Relaxed structures: P63mc Ru7B3(0001) on P63/mmc AuSn(0001)

1 cell of Ru7B3(0001) on 3 of AuSn(0001), with [2-1-10] along [1-100]; the film is strained by +0.7% and +0.7% in the plane and −0.5% along its normal. The learned potential PET-MAD placed the film on the substrate, for up to three pairs of terminations. DFT then relaxed up to 6 Å on each side of the interface, with the rest of the substrate held and the rest of the film rigid, and the same atoms of each slab alone.

The interface (15 Au, 15 B, 35 Ru and 15 Sn atoms), relaxed in r2SCAN+rVV10:
80
Lattice="0 7.5072 0 -6.5014 -3.7536 0 0 0 38.4" pbc="T T F"
Sn -4.341 -2.502 7.332
Sn -2.174 1.251 7.332
Sn -0.007 5.005 7.332
Au -4.341 0 8.517
Au -0.006 0 8.517
Au -2.173 3.754 8.517
Sn -2.17 -1.251 9.966
Sn -4.337 2.502 9.966
Sn -0.003 2.502 9.966
Au -4.337 -0.001 11.395
Au -0.003 0 11.395
Au -2.17 3.753 11.395
Sn -4.334 -2.502 12.804
Sn -2.167 1.251 12.804
Sn 0 5.005 12.804
Au -4.334 0 14.2
Au 0 0 14.2
Au -2.167 3.754 14.2
Sn -4.219 2.538 15.535
Sn -2.221 -1.055 15.607
Sn -0.078 2.552 15.604
Au -6.266 3.754 16.907
Au -2.246 4.19 17.148
Au -5.119 0.451 17.172
Au -2.265 1.299 17.44
Sn -3.368 -1.114 18.591
Au -4.267 2.906 18.829
Sn -0.155 5.152 19.238
Sn -0.006 0.981 19.348
Au -1.714 3.021 19.724
Ru -1.842 -0.73 20.793
Ru -4.275 0.702 20.814
Ru -4.297 -2.142 20.859
Ru -5.599 3.015 21.294
Ru -0.49 1.59 21.93
Ru -0.485 4.48 21.904
B -5.342 -0.703 21.987
B -2.537 0.923 21.995
Ru -3.056 3.038 22.015
B -2.514 5.155 22.018
Ru -3.472 -0.735 23.208
Ru -4.802 1.504 23.215
Ru -4.813 4.537 23.242
Ru -0.862 6.78 23.205
Ru -6.222 -0.722 24.078
Ru -2.124 1.627 24.096
Ru -2.118 4.433 24.102
B -0.096 0.887 24.427
B -3.79 3.026 24.395
B -0.086 5.174 24.422
Ru -5.643 3.028 25.542
Ru -4.296 -2.108 25.574
Ru -1.871 -0.721 25.557
Ru -4.294 0.67 25.564
Ru -0.534 1.657 26.376
Ru -2.905 3.037 26.377
Ru -0.526 4.398 26.375
B -5.356 -0.72 26.786
B -2.553 0.894 26.787
B -2.558 5.167 26.786
Ru -4.833 1.606 27.874
Ru -4.835 4.454 27.875
Ru -0.798 6.782 27.875
Ru -3.49 -0.722 27.959
Ru -6.193 -0.724 28.76
Ru -2.138 1.616 28.761
Ru -2.136 4.444 28.763
B -0.084 0.884 29.039
B -3.796 3.029 29.039
B -0.083 5.174 29.042
Ru -5.652 3.03 30.211
Ru -4.335 -2.192 30.29
Ru -1.791 -0.724 30.29
Ru -4.334 0.744 30.29
Ru -0.507 1.624 30.898
Ru -2.944 3.027 30.901
Ru -0.509 4.431 30.902
B -5.452 -0.725 31.112
B -2.501 0.978 31.109
B -2.503 5.081 31.113

The strained slab of P63mc Ru7B3(0001) alone (15 B and 35 Ru atoms), relaxed in r2SCAN+rVV10:
50
Lattice="0 7.5072 0 -6.5014 -3.7536 0 0 0 24" pbc="T T F"
Ru -4.314 -2.005 6.918
Ru -1.786 -0.545 6.916
Ru -4.313 0.915 6.916
Ru -5.636 3.212 7.085
B -5.361 -0.544 7.94
B -2.526 1.092 7.938
Ru -0.54 1.882 7.878
Ru -2.834 3.208 7.878
Ru -0.538 4.535 7.88
B -2.526 5.325 7.941
Ru -3.471 -0.544 9.131
Ru -4.859 1.859 9.177
Ru -4.859 4.559 9.179
Ru -0.696 6.961 9.177
Ru -6.174 -0.547 10.059
Ru -2.121 1.795 10.058
Ru -2.119 4.622 10.059
B -0.078 1.082 10.44
B -3.758 3.209 10.44
B -0.077 5.331 10.437
Ru -4.266 -1.919 11.495
Ru -1.884 -0.544 11.491
Ru -4.261 0.832 11.491
Ru -5.639 3.206 11.57
Ru -0.515 1.837 12.341
Ru -2.886 3.216 12.342
Ru -0.507 4.578 12.34
B -5.338 -0.54 12.752
B -2.534 1.073 12.752
B -2.539 5.346 12.752
Ru -4.815 1.785 13.839
Ru -4.816 4.633 13.841
Ru -0.78 6.961 13.841
Ru -3.471 -0.543 13.924
Ru -6.175 -0.545 14.726
Ru -2.119 1.796 14.727
Ru -2.118 4.623 14.729
B -0.065 1.063 15.005
B -3.777 3.209 15.005
B -0.064 5.354 15.008
Ru -5.633 3.21 16.176
Ru -4.316 -2.012 16.255
Ru -1.772 -0.545 16.256
Ru -4.315 0.923 16.256
Ru -0.489 1.803 16.864
Ru -2.925 3.207 16.866
Ru -0.49 4.61 16.867
B -5.433 -0.546 17.077
B -2.483 1.157 17.075
B -2.484 5.261 17.078

The interface (15 Au, 15 B, 35 Ru and 15 Sn atoms), relaxed in r2SCAN+rVV10:
80
Lattice="0 7.5072 0 -6.5014 -3.7536 0 0 0 38.4" pbc="T T F"
Au -4.341 -0.011 7
Au -2.173 3.743 7
Au -0.006 7.496 7
Sn -2.172 1.244 8.171
Sn -4.339 4.998 8.171
Sn -0.005 4.998 8.171
Au -6.499 -3.75 9.809
Au -4.332 0.003 9.809
Au -2.164 3.757 9.809
Sn -6.499 -1.25 11.168
Sn -2.165 -1.25 11.168
Sn -4.332 2.504 11.168
Au -4.334 0 12.608
Au 0 0 12.608
Au -2.167 3.754 12.608
Sn -4.334 -2.502 14.004
Sn -2.167 1.251 14.004
Sn 0 5.005 14.004
Au -2.181 3.762 15.37
Au -0.017 7.496 15.358
Au -4.344 0.011 15.489
Sn -6.438 -1.186 16.78
Sn -2.269 -1.185 16.821
Sn -4.329 2.406 16.825
Au -6.494 -3.723 18.074
Au -2.162 3.777 18.096
Au -4.332 0.036 18.741
Sn -1.242 1.831 19.721
Sn -4.315 3.973 19.718
Sn -0.929 5.554 19.717
Ru -5.122 -1.338 21.143
Ru -2.756 0.03 21.138
Ru -5.127 1.391 21.143
Ru -6.501 -3.726 21.511
Ru -1.329 2.343 22.283
Ru -3.835 3.774 22.283
Ru -1.344 5.23 22.28
B -3.409 -1.616 22.356
B -6.225 0.05 22.358
B -3.374 1.653 22.354
Ru -5.645 -2.233 23.512
Ru -1.723 0.027 23.509
Ru -5.641 2.293 23.51
Ru -4.336 0.029 23.589
Ru -2.973 2.388 24.428
Ru -0.56 3.784 24.428
Ru -2.973 5.176 24.427
B -0.931 1.636 24.727
B -4.647 3.782 24.728
B -0.93 5.928 24.726
Ru -5.148 -1.373 25.871
Ru -2.716 0.029 25.869
Ru -0.003 0.028 25.862
Ru -5.144 1.433 25.869
Ru -1.382 2.408 26.692
Ru -3.753 3.788 26.693
Ru -1.374 5.149 26.691
B -3.405 -1.59 27.102
B -6.204 0.031 27.102
B -3.4 1.644 27.102
Ru -5.682 -2.303 28.191
Ru -1.646 0.025 28.191
Ru -5.681 2.357 28.19
Ru -4.338 0.028 28.274
Ru -2.986 2.367 29.077
Ru -0.54 3.78 29.076
Ru -2.984 5.194 29.079
B -0.932 1.635 29.355
B -4.644 3.78 29.355
B -0.93 5.925 29.358
Ru -6.5 -3.726 30.527
Ru -5.183 -1.441 30.605
Ru -2.639 0.026 30.606
Ru -5.182 1.495 30.606
Ru -1.355 2.374 31.214
Ru -3.792 3.778 31.216
Ru -1.357 5.182 31.218
B -3.351 -1.675 31.428
B -6.299 0.026 31.428
B -3.349 1.729 31.425

The interface (15 Au, 15 B, 35 Ru and 15 Sn atoms), relaxed in r2SCAN+rVV10:
80
Lattice="0 7.5072 0 -6.5014 -3.7536 0 0 0 38.4" pbc="T T F"
Sn -4.341 -2.502 7.127
Sn -2.174 1.251 7.127
Sn -0.007 5.005 7.127
Au -4.341 0 8.313
Au -0.006 0 8.313
Au -2.173 3.754 8.313
Sn -2.17 -1.251 9.761
Sn -4.337 2.502 9.761
Sn -0.003 2.502 9.761
Au -4.337 -0.001 11.19
Au -0.003 0 11.19
Au -2.17 3.753 11.19
Sn -4.334 -2.502 12.599
Sn -2.167 1.251 12.599
Sn 0 5.005 12.599
Au -4.334 0 13.995
Au 0 0 13.995
Au -2.167 3.754 13.995
Sn -2.14 -1.205 15.315
Sn -6.486 -1.295 15.458
Sn -4.329 2.47 15.473
Au -2.131 3.822 16.703
Au -4.243 -0.047 16.851
Au -0.004 7.394 16.877
Sn -4.373 4.977 18.047
Sn -0.513 5.056 18.5
Sn -2.1 0.394 18.615
Au -2.959 2.864 19.083
Au -4.9 -0.013 19.596
Au -6.353 -2.524 19.908
Ru -1.254 6.42 20.745
Ru -3.65 5.011 20.837
Ru -1.124 3.68 20.924
B -3.216 -0.356 21.135
B -6.045 1.358 21.128
B -3.325 2.83 21.183
Ru -1.673 1.255 21.989
Ru -5.498 3.398 22.001
Ru -5.467 -1.037 22.122
Ru -4.222 1.193 22.209
Ru -2.801 3.653 23.03
Ru -2.812 -1.146 23.069
Ru -0.419 5.012 23.106
B -0.789 -0.305 23.231
B -4.519 -2.554 23.283
B -0.795 2.825 23.252
Ru -6.334 -2.477 24.418
Ru -2.51 1.262 24.443
Ru -5.008 2.702 24.444
Ru -4.998 -0.186 24.471
Ru -1.196 3.602 25.309
Ru -3.629 5.014 25.31
Ru -1.194 6.435 25.276
B -3.228 -0.353 25.648
B -6.049 1.271 25.641
B -3.242 2.874 25.644
Ru -5.546 -1.118 26.774
Ru -4.176 1.258 26.774
Ru -1.435 1.254 26.777
Ru -5.549 3.634 26.774
Ru -2.816 -1.098 27.612
Ru -2.818 3.608 27.61
Ru -0.394 5.009 27.609
B -4.437 -2.498 28.017
B -0.794 -0.396 28.016
B -0.796 2.907 28.012
Ru -6.346 -2.496 29.066
Ru -4.94 -0.068 29.093
Ru -2.656 1.253 29.092
Ru -4.936 2.575 29.09
Ru -1.202 3.612 29.966
Ru -3.62 5.01 29.967
Ru -1.204 6.402 29.967
B -3.182 -0.464 30.628
B -6.163 1.253 30.622
B -3.179 2.973 30.626
Ru -5.595 -1.204 31.22
Ru -1.345 1.253 31.219
Ru -5.589 3.702 31.219
Ru -4.181 1.257 31.283

The strained slab of P63mc Ru7B3(0001) alone (15 B and 35 Ru atoms), relaxed in r2SCAN+rVV10:
50
Lattice="0 7.5072 0 -6.5014 -3.7536 0 0 0 24" pbc="T T F"
Ru -1.233 3.701 6.926
Ru -3.542 5.035 6.926
Ru -1.234 6.365 6.925
B -3.236 -0.335 6.982
B -6.036 1.281 6.982
B -3.238 2.895 6.983
Ru -5.42 -0.884 7.728
Ru -1.666 1.28 7.736
Ru -5.422 3.449 7.735
Ru -4.17 1.28 8.029
B -4.522 -2.471 8.974
Ru -2.812 -1.067 8.998
B -0.743 -0.29 8.976
B -0.742 2.854 8.974
Ru -2.814 3.629 8.999
Ru -0.381 5.036 8.999
Ru -6.337 -2.473 10.174
Ru -5.028 -0.206 10.214
Ru -2.455 1.281 10.216
Ru -5.027 2.766 10.215
Ru -1.18 3.606 11.118
Ru -3.65 5.034 11.117
Ru -1.181 6.46 11.118
B -3.244 -0.327 11.408
B -6.026 1.28 11.406
B -3.244 2.886 11.408
Ru -5.543 -1.096 12.561
Ru -4.172 1.28 12.56
Ru -1.431 1.275 12.564
Ru -5.545 3.655 12.56
Ru -2.812 -1.076 13.399
Ru -2.814 3.63 13.396
Ru -0.39 5.03 13.396
B -4.433 -2.477 13.803
B -0.79 -0.374 13.803
B -0.792 2.929 13.799
Ru -6.342 -2.475 14.852
Ru -4.936 -0.047 14.879
Ru -2.652 1.275 14.878
Ru -4.932 2.596 14.877
Ru -1.198 3.634 15.752
Ru -3.616 5.031 15.754
Ru -1.2 6.423 15.753
B -3.178 -0.442 16.414
B -6.159 1.274 16.408
B -3.175 2.994 16.413
Ru -5.591 -1.183 17.006
Ru -1.341 1.274 17.006
Ru -5.585 3.724 17.006
Ru -4.177 1.278 17.069
